Relaxed surfaces of HgCd4O5 (I4/m)

Miller indices refer to the conventional cell with roughly a = 7.6 Å, c = 4.8 Å. A slab's termination, or an adsorbate's site, needn't be the most stable one. Unless it was free, the lattice is the bulk crystal's, which may come from another functional.

A (310) slab with O2 beyond the crystal's formula (Cd40Hg10O52), relaxed in r2SCAN:
102
Lattice="9.4228 0 0 2.3557 11.8799 0 0 0 28.4816" pbc="T T F"
O 9.953 6.746 8.649
O 2.381 4.549 9.342
Hg 4.683 9.558 9.291
Hg 9.376 9.711 9.273
Cd 4.64 0.041 9.442
O 2.356 0.286 9.446
Cd 2.538 7.081 9.449
O 9.099 7.631 9.45
O 6.742 9.541 9.412
O 2.62 9.555 9.405
O 9.471 11.767 9.372
Cd 0.075 0.04 9.458
O 4.912 2.35 9.516
O 9.286 2.349 9.531
Cd 2.37 2.412 9.51
Cd 4.725 4.59 9.527
Cd 9.494 4.64 9.459
Cd 6.876 7.138 9.527
Cd 7.098 2.389 9.558
O 7.191 4.828 9.582
O 4.693 6.79 9.556
O 7.099 11.845 11.678
Hg 2.384 4.762 11.846
O 9.58 4.844 11.839
Cd 4.693 7.163 11.831
O 7.116 7.243 11.83
O 2.273 7.292 11.769
Cd 2.36 9.548 11.814
Cd 4.727 11.826 11.828
O 11.758 11.841 11.757
O 2.353 2.234 11.913
Cd 4.722 2.321 11.904
O 7.094 2.254 11.898
Cd 9.444 2.339 11.863
O 4.601 4.693 11.879
Hg 7.092 4.759 11.86
Cd 9.415 7.205 11.899
Cd 7.04 9.539 11.869
Cd 9.417 11.827 11.854
O 4.715 9.523 12.013
O 9.393 9.52 11.959
O 4.669 7.053 14.072
Hg 0.013 0.006 14.227
O 6.877 0.002 14.237
O 9.414 2.311 14.183
Cd 2.395 2.391 14.211
Cd 7.052 2.37 14.224
O 4.745 2.551 14.229
O 7.136 4.794 14.171
Cd 2.366 7.142 14.204
Cd 7.038 7.09 14.234
O 2.334 9.587 14.247
O 4.883 11.878 14.236
Hg 4.697 -0.001 14.25
Cd 9.462 4.731 14.254
Cd 4.689 4.78 14.265
O 9.46 7.108 14.331
O 7.067 9.311 14.321
Cd 4.724 9.484 14.276
Cd 9.39 9.515 14.265
O 2.32 4.798 14.388
O 2.354 2.347 16.472
O 7.098 2.359 16.53
O 2.494 7.221 16.546
Cd 7.049 0.06 16.63
Cd 9.455 2.33 16.636
O 9.379 4.607 16.623
Cd 2.383 4.714 16.631
Cd 7.061 4.663 16.595
Hg 4.695 7.118 16.64
Hg 9.394 7.114 16.601
Cd 7.049 9.548 16.609
Cd 2.348 9.566 16.59
O 9.402 9.645 16.583
O 4.711 9.652 16.571
O 9.394 0.032 16.714
Cd 2.37 0.053 16.656
Cd 4.706 2.338 16.66
O 6.896 6.992 16.685
O 4.734 0.05 16.811
O 4.775 4.594 16.753
O 9.299 7.05 18.848
Cd 9.613 4.738 18.931
O 2.365 5.102 18.898
Cd 2.343 7.294 18.931
Cd 9.383 9.494 18.913
O 7.387 4.254 19.042
Cd 4.526 4.803 19.047
Cd 6.987 7.238 19.027
O 2.145 9.524 18.956
Cd 4.694 9.469 18.979
O 7.199 9.533 18.955
O 4.675 11.594 19.039
Cd 2.415 11.836 19.011
O 7.079 0.116 19.116
O 4.448 2.322 19.108
O 9.753 2.339 19.056
Cd 6.986 11.844 19.054
Hg 7.117 2.174 19.219
Hg 2.388 2.322 19.197
O 4.674 7.336 19.16
O 6.539 5.138 19.852

A (310) slab with Hg2 beyond the crystal's formula (Cd40Hg12O50), relaxed in r2SCAN:
102
Lattice="9.4228 0 0 2.3557 11.8799 0 0 0 28.6359" pbc="T T F"
Hg 10.287 10.319 7.03
O 2.197 2.293 9.387
Hg 4.706 7.112 9.386
Hg 9.408 7.091 9.412
O 9.544 4.999 9.531
O 6.756 6.989 9.51
O 2.655 7.235 9.487
O 9.248 9.174 9.477
Cd 2.481 9.517 9.524
Cd 7.011 9.518 9.539
O 4.812 9.832 9.529
Cd 2.334 0.099 9.597
O 4.894 0.095 9.584
Cd 7.086 0.072 9.618
Cd 4.682 2.279 9.603
Cd 9.444 2.352 9.589
O 7.252 2.505 9.614
O 4.623 4.42 9.627
Cd 2.393 4.724 9.596
Cd 6.995 4.745 9.612
O 11.629 11.791 9.617
O 2.332 9.462 11.8
O 7.083 9.474 11.832
O 9.551 2.446 11.932
Cd 4.699 4.792 11.906
O 7.103 4.836 11.919
Cd 9.433 4.827 11.938
O 2.328 4.906 11.907
Cd 7.05 7.149 11.945
Cd 2.371 7.173 11.931
Cd 9.418 9.433 11.904
Cd 4.721 9.462 11.906
Cd 2.36 11.841 11.947
O 9.427 11.77 11.933
O 4.601 2.316 11.973
Hg 2.369 2.39 11.965
Hg 7.075 2.388 11.963
O 4.704 11.768 11.963
Cd 7.064 11.832 11.956
O 9.396 7.136 12.069
O 4.729 7.16 12.086
O 9.413 0.068 14.25
O 4.719 4.697 14.173
Cd 2.358 0.013 14.285
O 4.723 0.047 14.285
Cd 4.696 2.374 14.343
O 7.075 2.403 14.286
Cd 9.441 2.382 14.333
Cd 7.049 4.746 14.303
O 9.415 4.725 14.35
Cd 2.371 4.754 14.293
Hg 2.361 9.509 14.312
O 4.711 9.504 14.318
Hg 7.062 9.499 14.324
O 9.423 9.504 14.318
Cd 9.422 11.871 14.282
O 2.344 7.081 14.351
Cd 4.709 7.115 14.351
O 7.076 7.06 14.386
Cd 9.424 7.137 14.354
O 2.348 2.431 14.463
O 4.693 11.848 16.55
O 9.449 11.872 16.567
O 4.739 2.222 16.728
Cd 2.368 2.336 16.73
Cd 7.056 2.301 16.698
O 9.387 2.292 16.717
Hg 4.698 4.738 16.671
O 6.938 4.682 16.704
Hg 9.415 4.74 16.673
O 2.466 4.812 16.663
Cd 2.359 7.176 16.68
O 4.719 7.24 16.673
Cd 7.063 7.167 16.689
O 9.418 7.238 16.703
Cd 4.702 9.546 16.729
Cd 9.428 9.575 16.731
Cd 7.052 11.835 16.705
Cd 2.373 11.859 16.691
O 2.34 9.533 16.804
O 7.09 9.546 16.835
Cd 4.674 2.404 19.04
Cd 9.495 2.383 19.024
O 2.444 2.707 19.009
O 9.238 4.623 19.022
Cd 2.385 4.848 19.033
Cd 7.046 4.776 19.047
Cd 4.733 7.029 19.039
Cd 9.404 7.056 19.018
O 7.216 7.217 19.019
O 0.311 0.139 19.126
O 6.946 2.129 19.105
O 2.173 7.033 19.052
O 4.611 9.176 19.107
Cd 2.412 9.49 19.097
Cd 6.942 9.49 19.112
O 6.767 11.773 19.149
Hg 2.361 0.016 19.249
Hg 7.082 0.037 19.224
O 4.871 4.834 19.249
O 9.598 9.834 19.159
Hg 8.558 8.689 21.606

A (310) slab with Cd2HgO5 beyond the crystal's formula (Cd38Hg10O50), relaxed in r2SCAN:
98
Lattice="9.4228 0 0 2.3557 11.8799 0 0 0 24.0382" pbc="T T F"
O 0.149 0.209 7.116
Hg 2.372 4.842 7.13
Hg 7.179 4.791 7.145
Cd 9.409 2.353 7.249
Cd 4.645 11.727 7.241
Cd 7.133 0.013 7.277
O 6.906 2.099 7.313
Cd 4.733 2.453 7.29
O 2.496 2.736 7.251
O 9.204 4.484 7.288
O 5.111 4.809 7.319
O 2.596 6.911 7.31
Cd 4.744 7.155 7.256
Cd 2.215 9.338 7.31
Cd 7.216 9.502 7.319
O 6.848 11.737 7.349
O 6.835 7.415 7.377
O 4.388 9.46 7.359
O 9.52 9.783 7.373
Hg 4.69 0.009 9.616
Hg 9.415 0.006 9.616
O 2.173 0.061 9.595
O 4.723 2.437 9.631
Cd 7.078 2.43 9.611
Cd 2.342 2.452 9.587
Cd 9.424 4.763 9.61
Cd 2.311 7.047 9.615
Cd 7.119 7.076 9.57
Cd 4.682 9.497 9.618
O 7.235 0.056 9.715
O 9.408 2.471 9.653
Cd 4.746 4.753 9.652
O 2.299 9.327 9.671
O 7.083 9.443 9.681
Cd 9.42 9.488 9.671
O 7.097 4.749 9.844
O 2.356 4.78 9.783
O 4.719 7.094 9.855
O 9.412 7.076 9.966
O 4.711 0.049 11.912
O 2.355 2.328 11.896
O 4.69 9.672 11.903
Cd 2.339 0.039 12.025
Cd 9.44 2.337 12.013
Cd 4.7 2.354 11.987
O 4.713 4.608 12.04
O 2.356 7.128 12.019
Hg 4.717 7.139 11.972
O 7.067 7.128 12.019
Cd 2.352 9.541 11.981
Cd 7.047 9.527 11.963
O 9.421 9.648 11.998
Cd 7.079 0.022 12.052
O 9.423 0.048 12.142
O 7.067 2.327 12.126
O 9.445 4.584 12.135
Cd 2.359 4.715 12.057
Cd 7.087 4.729 12.076
Hg 9.417 7.117 12.067
O 4.722 7.18 14.072
O 9.415 7.162 14.183
O 7.037 9.506 14.194
O 4.543 2.32 14.323
O 2.355 9.475 14.255
O 9.605 2.315 14.443
Hg 2.364 2.37 14.422
Hg 7.088 2.367 14.423
Cd 4.714 4.768 14.367
O 7.051 4.813 14.357
Cd 9.452 4.759 14.421
O 2.412 4.928 14.367
Cd 2.401 7.209 14.423
Cd 4.71 9.492 14.429
Cd 9.388 9.503 14.386
O 4.726 11.785 14.385
Cd 7.056 11.826 14.427
O 9.411 11.819 14.408
Cd 7.015 7.18 14.468
Cd 2.369 11.804 14.451
O 4.872 0.277 16.725
O 7.286 2.518 16.69
O 4.614 4.473 16.665
Cd 6.918 4.754 16.719
O 9.746 4.796 16.679
Cd 2.497 4.918 16.728
O 7.3 6.84 16.661
O 2.115 7.345 16.728
O 9.024 9.446 16.72
O 4.93 9.771 16.75
Cd 9.402 11.803 16.749
Cd 2.37 0.023 16.789
Cd 4.646 2.363 16.761
Cd 9.489 2.529 16.797
Cd 9.39 7.101 16.783
O 11.639 11.52 16.787
O 2.206 2.167 16.923
Hg 2.34 9.414 16.908
Hg 6.955 9.465 16.893

A (310) slab with Hg4 beyond the crystal's formula (Cd40Hg14O50), relaxed in r2SCAN:
104
Lattice="9.4228 0 0 -2.3557 11.8799 0 0 0 28.6359" pbc="T T F"
Hg 3.044 1.415 6.93
Hg -1.147 10.272 6.91
O 7.213 2.309 9.341
Hg 0.016 7.124 9.377
Hg 4.722 7.099 9.35
O 6.769 7.167 9.441
O 0.171 9.208 9.428
O -0.083 5.033 9.52
O 2.674 7.018 9.479
Cd 2.426 9.515 9.495
Cd 6.933 9.502 9.452
O 4.626 9.843 9.475
Cd 2.333 0.011 9.64
O 4.529 0.095 9.578
Cd 7.101 0.108 9.582
Cd -0.034 2.347 9.598
Cd 4.758 2.278 9.602
Cd 7.033 4.738 9.589
Cd 2.411 4.775 9.637
O -2.208 11.837 9.616
O 2.165 2.522 9.726
O 4.77 4.414 9.654
O 7.095 9.443 11.676
O 2.343 9.472 11.778
O -0.185 2.504 11.922
Cd 4.725 4.812 11.903
Cd -0.018 4.856 11.924
O 2.31 4.907 11.949
O 7.093 4.93 11.891
Cd 2.377 7.185 11.916
Cd 7.05 7.183 11.931
Cd -0.006 9.421 11.878
Cd 4.72 9.456 11.869
O 0.001 11.725 11.937
Cd 2.367 11.802 11.935
Cd 7.063 11.812 11.946
O 4.875 2.267 12.003
Hg 2.339 2.399 11.969
Hg 7.055 2.391 11.955
O 4.725 11.736 11.959
O 0.026 7.15 12.083
O 4.696 7.18 12.092
O 0.006 0.204 14.221
O 2.416 2.377 14.207
O 4.656 4.724 14.153
Cd 7.097 0.011 14.275
Cd -0.019 2.422 14.328
Cd 4.732 2.369 14.344
Cd 7.039 4.722 14.297
Cd 2.387 4.774 14.293
O -0.219 9.502 14.323
Hg 2.365 9.496 14.327
O 4.921 9.507 14.321
Hg 7.059 9.505 14.314
O 2.355 11.707 14.284
Cd -0.026 11.858 14.269
O 0.076 4.727 14.388
O 7.085 6.945 14.375
Cd -0.03 7.145 14.36
Cd 4.748 7.126 14.355
O 2.345 7.279 14.392
O 7.029 2.448 14.499
O 4.733 11.845 16.539
O -0.026 11.868 16.547
O 4.665 2.184 16.696
O 0.057 2.286 16.715
Cd 2.367 2.293 16.695
Cd 7.056 2.327 16.749
Hg 0.009 4.743 16.684
O 2.526 4.695 16.664
Hg 4.736 4.74 16.672
O 6.93 4.801 16.71
O 0.016 7.245 16.702
Cd 2.367 7.196 16.715
Cd 7.06 7.185 16.682
O 4.692 7.267 16.676
Cd 2.373 11.814 16.731
Cd 7.054 11.849 16.676
Cd -0.016 9.58 16.754
Cd 4.734 9.556 16.767
O 7.089 9.539 16.909
O 2.325 9.553 16.9
Cd -0.057 2.364 19.02
Cd 4.748 2.383 19.036
O 6.982 2.694 19.013
O 0.203 4.603 18.984
Cd 2.389 4.784 19.037
Cd 0.017 7.095 19.013
O 2.201 7.185 19.039
O 9.124 0.126 19.143
O 2.473 2.107 19.096
Cd 7.014 4.842 19.064
Cd 4.685 7.033 19.052
O 7.246 7.04 19.05
Cd 7.011 9.494 19.15
Hg 2.356 0.014 19.241
O 4.785 9.176 19.155
Cd 2.47 9.498 19.165
O -0.129 9.809 19.2
O 2.668 11.815 19.171
Hg 7.075 0.019 19.272
O 4.557 4.83 19.266
Hg -0.836 5.659 21.725
Hg 1.085 8.644 21.731

A (310) slab with Hg8 beyond the crystal's formula (Cd32Hg16O40), relaxed in r2SCAN:
88
Lattice="9.4228 0 0 -2.3557 11.8799 0 0 0 31.0118" pbc="T T F"
Hg 3.18 11.63 9.027
Hg 8.73 0.768 9.055
Hg 5.877 9.43 9.185
Hg -0.144 10.822 9.162
O 2.244 9.671 11.705
Hg 2.353 2.441 11.772
Hg 7.082 2.384 11.772
Cd 0.092 9.391 11.844
O 7.318 9.426 11.814
Cd 4.755 0.03 11.924
O 2.245 0.364 11.896
O 5.033 2.321 11.865
O -0.293 2.486 11.916
O 2.493 4.521 11.862
Cd -0.092 4.775 11.922
Cd 4.771 4.771 11.921
Cd 7.071 7.253 11.946
Cd 4.574 9.411 11.942
Cd 7.057 11.832 11.932
O 6.983 5.119 11.951
O 0.187 7.017 11.96
Cd 2.354 7.085 12.008
O 4.536 7.192 11.985
O 4.836 11.55 12.04
O 4.693 0.202 14.231
O -0.033 4.75 14.174
O 4.754 4.705 14.229
O 0.188 9.526 14.198
Cd 7.053 0.032 14.277
Cd 2.385 0.076 14.259
Cd -0.022 2.391 14.338
Cd 4.743 2.426 14.3
Cd 2.335 4.655 14.328
Cd 7.084 4.742 14.283
Cd 0.027 7.107 14.327
Cd 4.689 7.068 14.34
O 7.062 7.269 14.327
Hg 2.353 9.511 14.3
Hg 7.075 9.545 14.288
O -2.314 11.818 14.264
O 2.36 6.882 14.366
O 4.521 9.4 14.367
O 2.287 2.424 14.459
O 7.118 2.412 14.491
O 4.661 11.844 16.521
O 7.258 4.855 16.645
O -0.004 7.374 16.646
O 0.069 11.832 16.553
Cd 7.082 2.344 16.734
O 4.67 2.438 16.748
Hg 0.002 4.745 16.712
Hg 4.704 4.711 16.724
O 4.716 6.987 16.685
Cd 2.329 7.149 16.685
Cd 7.09 7.188 16.672
Cd 4.694 9.514 16.729
Cd 0.021 9.601 16.684
Cd 7.036 11.83 16.712
Cd 2.378 11.865 16.674
O 0.019 2.174 16.781
Cd 2.327 2.3 16.753
O 2.167 4.73 16.813
O 2.389 9.506 16.838
O 7.025 9.551 16.783
O 6.943 2.706 18.971
O 7.243 7.064 19.027
Cd 0.001 7.171 19.003
O 9.101 0.055 19.147
O 2.466 2.012 19.116
Cd -0.043 2.346 19.087
Cd 4.721 2.424 19.08
Cd 7.204 4.845 19.07
Cd 4.707 7.003 19.066
O 2.169 7.239 19.052
O 4.796 9.137 19.061
Cd 2.448 9.481 19.09
Cd 7.007 9.485 19.09
O -0.137 9.735 19.15
O 2.649 11.77 19.096
O 4.461 4.83 19.198
Cd 2.264 4.864 19.167
Hg 0.003 11.815 19.24
Hg 4.696 11.871 19.24
O 0.112 4.585 19.306
Hg 2.5 3.433 21.85
Hg 5.901 4.825 21.827
Hg 5.405 1.608 21.957
Hg 8.598 2.626 21.985
